Relaxed structures: Cmc21 SrBi2Ta2O9(100) on Fm-3m CaO(100)

2 cells of SrBi2Ta2O9(100) on 5 of CaO(100), with [011] along [01-3]; the film is strained by −2.9% and −3.1% in the plane and +2.6% along its normal. The learned potential PET-MAD placed the film on the substrate, for up to three pairs of terminations. DFT then relaxed up to 6 Å on each side of the interface, with the rest of the substrate held and the rest of the film rigid, and the same atoms of each slab alone.

The interface (16 Bi, 40 Ca, 112 O, 8 Sr and 16 Ta atoms), relaxed in r2SCAN+rVV10:
192
Lattice="3.3892 6.7783 0 -6.7783 3.3892 0 0 0 57.6" pbc="T T F"
Ca -1.694 1.692 6.596
O -3.39 3.386 6.627
O -0.001 3.386 6.627
Ca -5.083 5.081 6.596
Ca -1.694 5.081 6.596
Ca 1.696 5.081 6.596
O -3.39 6.775 6.627
O -0.001 6.775 6.627
O 3.389 6.775 6.627
Ca -1.694 8.47 6.596
O -1.695 1.694 8.971
Ca -6.778 3.388 8.961
Ca -3.389 3.388 8.961
Ca 0.001 3.388 8.961
O -5.085 5.084 8.971
O -1.695 5.084 8.971
O 1.694 5.084 8.971
Ca -3.389 6.777 8.961
Ca 0.001 6.777 8.961
O -1.695 8.473 8.971
O 0 0 11.353
Ca -1.695 1.695 11.353
O -3.389 3.389 11.353
O 0 3.389 11.353
Ca -5.084 5.084 11.353
Ca -1.695 5.084 11.353
Ca 1.695 5.084 11.353
O -3.389 6.778 11.353
O 0 6.778 11.353
Ca -1.695 8.473 11.353
Ca 0 0 13.75
O -1.695 1.695 13.75
Ca -3.389 3.389 13.75
Ca 0 3.389 13.75
O -5.084 5.084 13.75
O -1.695 5.084 13.75
O 1.695 5.084 13.75
Ca -3.389 6.778 13.75
Ca 0 6.778 13.75
O -1.695 8.473 13.75
O 0 0 16.146
Ca -1.695 1.695 16.146
O -3.389 3.389 16.146
O 0 3.389 16.146
Ca -5.084 5.084 16.146
Ca -1.695 5.084 16.146
Ca 1.695 5.084 16.146
O -3.389 6.778 16.146
O 0 6.778 16.146
Ca -1.695 8.473 16.146
Ca 0 0 18.543
O -1.695 1.695 18.543
Ca -3.389 3.389 18.543
Ca 0 3.389 18.543
O -5.084 5.084 18.543
O -1.695 5.084 18.543
O 1.695 5.084 18.543
Ca -3.389 6.778 18.543
Ca 0 6.778 18.543
O -1.695 8.473 18.543
O -0.009 0.007 20.919
Ca -1.711 1.705 20.929
O -3.403 3.398 20.916
Ca -5.067 5.101 20.937
Ca -1.689 5.082 20.934
Ca 1.69 5.082 20.925
O -3.427 6.775 20.944
O 0.027 6.758 20.934
Ca -1.685 8.454 20.902
O 0.035 3.406 20.968
O -1.76 8.475 23.14
O -1.664 1.68 23.238
Ca -6.721 3.423 23.185
O -1.703 5.067 23.215
Ca -3.381 3.328 23.352
Ca -0.111 3.407 23.394
O -5.124 5.086 23.429
Ca -3.28 6.704 23.378
Ca -0.075 6.872 23.42
O 1.823 5.151 23.574
O -3.94 3.302 25.556
O 0.182 4.159 25.62
Bi 2 5.124 25.749
O -3.904 6.561 25.706
O -0.287 6.97 25.688
Bi -5.225 4.941 25.97
Bi -1.195 5.221 26.849
Bi -3.498 1.815 27.035
O -0.778 3.191 27.913
O -4.353 4.512 27.911
O -2.051 8.111 27.861
O 0.502 5.946 27.963
O -1.294 0.938 29.719
Ta -0.804 2.854 29.731
Ta -2.462 7.952 29.724
Ta -4.17 4.564 29.772
O 2.455 4.997 29.763
O -2.93 6.044 29.784
Ta 0.917 6.2 29.826
O -2.683 3.299 29.86
O 1.028 2.226 30.126
O -5.277 2.956 30.148
O -0.632 7.321 30.136
O -0.177 4.622 30.229
Sr 0.044 0.406 31.94
Sr -3.379 2.083 31.939
O -0.985 2.767 31.941
Sr 1.704 3.778 31.939
O -3.977 4.567 31.941
Sr -1.651 5.49 31.94
O 1.107 6.262 31.941
O -2.679 7.851 31.941
O 1.023 2.205 33.723
O -5.268 2.945 33.74
O -0.185 4.639 33.74
O -0.671 7.289 33.723
O -1.3 0.965 34.095
Ta -0.79 2.859 34.127
O -2.657 3.325 34.112
Ta -4.185 4.551 34.124
O 2.427 5.02 34.112
O -2.995 6.049 34.095
Ta 0.899 6.245 34.124
Ta -2.484 7.943 34.127
O -0.505 2.923 35.987
O -4.456 4.453 35.987
O 0.627 6.148 35.987
O -2.2 8.006 35.987
Bi 0.124 0.586 36.992
Bi -3.477 2.214 37.01
Bi 1.607 3.908 37.01
Bi -1.57 5.67 36.992
O -1.643 1.329 38.276
O 0.899 2.175 38.3
O -5.083 3.001 38.3
O -2.542 3.849 38.277
O 0 4.696 38.3
O 2.541 5.544 38.277
O -3.337 6.412 38.276
O -0.796 7.259 38.3
Bi -0.935 3.055 39.566
Bi -4.114 4.824 39.584
Bi 0.97 6.518 39.584
Bi -2.629 8.139 39.566
O -0.221 0.223 40.59
O -3.046 2.073 40.59
O -1.915 5.306 40.59
O -4.741 7.157 40.59
Ta -3.331 2.011 42.449
Ta 1.753 3.706 42.449
Ta 0.051 0.313 42.453
O -0.114 4.175 42.465
O -5.54 5.204 42.488
Ta -1.643 5.397 42.453
O -0.456 6.899 42.488
O -1.809 9.259 42.465
O -2.726 3.792 42.838
O 2.358 5.487 42.838
O -1.519 1.357 42.853
O -3.214 6.441 42.853
O -3.527 1.92 44.639
Sr -0.837 2.93 44.637
O 1.557 3.614 44.639
O -6.519 3.72 44.639
Sr -4.193 4.642 44.638
O -1.435 5.415 44.639
Sr 0.891 6.337 44.638
Sr -2.532 8.014 44.637
O -1.533 1.306 46.304
O -2.671 3.756 46.313
O 2.413 5.45 46.313
O -3.228 6.39 46.304
Ta 0.027 0.299 46.804
Ta -3.31 2.014 46.8
Ta 1.774 3.708 46.8
Ta -1.668 5.383 46.804
O -0.088 4.206 46.88
O -5.567 5.207 46.866
O -0.483 6.902 46.866
O -1.783 9.29 46.88
O -2.749 2.206 48.59
O -2.233 5.209 48.594
O 2.851 6.904 48.594
O -4.443 7.29 48.59
Bi -1.254 3.098 49.942
Bi -3.967 5.018 49.937
Bi 1.116 6.713 49.937
Bi -2.949 8.182 49.942
O -1.283 1.35 51.017
O -2.904 3.63 51.01
O 2.179 5.325 51.01
O -2.978 6.434 51.017

The strained slab of Cmc21 SrBi2Ta2O9(100) alone (16 Bi, 72 O, 8 Sr and 16 Ta atoms), relaxed in r2SCAN+rVV10:
112
Lattice="3.3892 6.7783 0 -6.7783 3.3892 0 0 0 40.32" pbc="T T F"
O 0.485 4.57 7.431
O -5.342 3.284 7.474
O -0.679 7.282 7.512
Bi 0.99 1.984 8.198
Bi 2.376 5.189 8.158
O -4.018 6.568 8.159
Bi -1.017 5.538 8.518
Bi -3.992 2.278 8.621
O -0.407 2.945 9.793
O 0.733 6.035 9.773
O -2.216 8.212 9.81
O -4.679 4.518 9.859
Ta -0.777 2.858 11.6
O -2.656 3.334 11.601
O -1.284 0.951 11.692
Ta -4.194 4.568 11.674
O 2.441 5.007 11.701
O -2.964 6.052 11.682
Ta 0.925 6.237 11.702
Ta -2.481 7.955 11.677
O -0.198 4.654 12.045
O -0.638 7.312 11.993
O 1.025 2.222 12.118
O -5.23 2.938 12.116
Sr 0.05 0.415 13.834
Sr -3.373 2.092 13.833
O -0.979 2.776 13.835
Sr 1.71 3.787 13.833
O -3.971 4.577 13.835
Sr -1.645 5.499 13.834
O 1.113 6.271 13.835
O -2.673 7.86 13.835
O 1.029 2.214 15.616
O -5.262 2.954 15.633
O -0.178 4.649 15.633
O -0.665 7.298 15.616
O -1.294 0.975 15.989
Ta -0.784 2.868 16.021
O -2.651 3.335 16.006
Ta -4.179 4.56 16.017
O 2.433 5.029 16.006
O -2.989 6.059 15.989
Ta 0.905 6.254 16.017
Ta -2.478 7.952 16.021
O -0.499 2.932 17.881
O -4.45 4.463 17.881
O 0.634 6.157 17.881
O -2.194 8.016 17.881
Bi 0.13 0.596 18.886
Bi -3.471 2.223 18.904
Bi 1.613 3.918 18.904
Bi -1.564 5.679 18.886
O -1.637 1.338 20.17
O 0.905 2.184 20.193
O -5.077 3.011 20.194
O -2.536 3.859 20.171
O 0.006 4.705 20.194
O 2.548 5.553 20.171
O -3.331 6.422 20.17
O -0.789 7.268 20.193
Bi -0.929 3.065 21.46
Bi -4.108 4.833 21.477
Bi 0.976 6.528 21.477
Bi -2.623 8.148 21.46
O -0.214 0.232 22.484
O -3.04 2.082 22.484
O -1.909 5.316 22.484
O -4.735 7.166 22.484
Ta 0.057 0.322 24.347
Ta -3.325 2.02 24.343
Ta 1.759 3.715 24.343
Ta -1.637 5.406 24.347
O -0.108 4.185 24.358
O -5.533 5.213 24.381
O -0.45 6.908 24.381
O -1.803 9.268 24.358
O -1.513 1.367 24.747
O -2.72 3.801 24.732
O 2.364 5.496 24.732
O -3.208 6.45 24.747
O -3.52 1.929 26.532
Sr -0.831 2.94 26.531
O 1.563 3.623 26.532
O -6.513 3.73 26.532
Sr -4.187 4.652 26.531
O -1.429 5.424 26.532
Sr 0.897 6.346 26.531
Sr -2.526 8.024 26.531
O -1.527 1.315 28.198
O -2.665 3.765 28.207
O 2.419 5.459 28.207
O -3.222 6.399 28.198
Ta 0.033 0.308 28.698
Ta -3.304 2.023 28.694
Ta 1.78 3.717 28.694
Ta -1.662 5.392 28.698
O -0.082 4.216 28.773
O -5.561 5.217 28.76
O -0.477 6.911 28.76
O -1.777 9.299 28.773
O -2.743 2.216 30.484
O -2.227 5.218 30.487
O 2.857 6.913 30.487
O -4.437 7.3 30.484
Bi -1.248 3.107 31.836
Bi -3.961 5.028 31.831
Bi 1.123 6.722 31.831
Bi -2.943 8.191 31.836
O -1.277 1.359 32.91
O -2.898 3.64 32.904
O 2.186 5.334 32.904
O -2.972 6.443 32.91
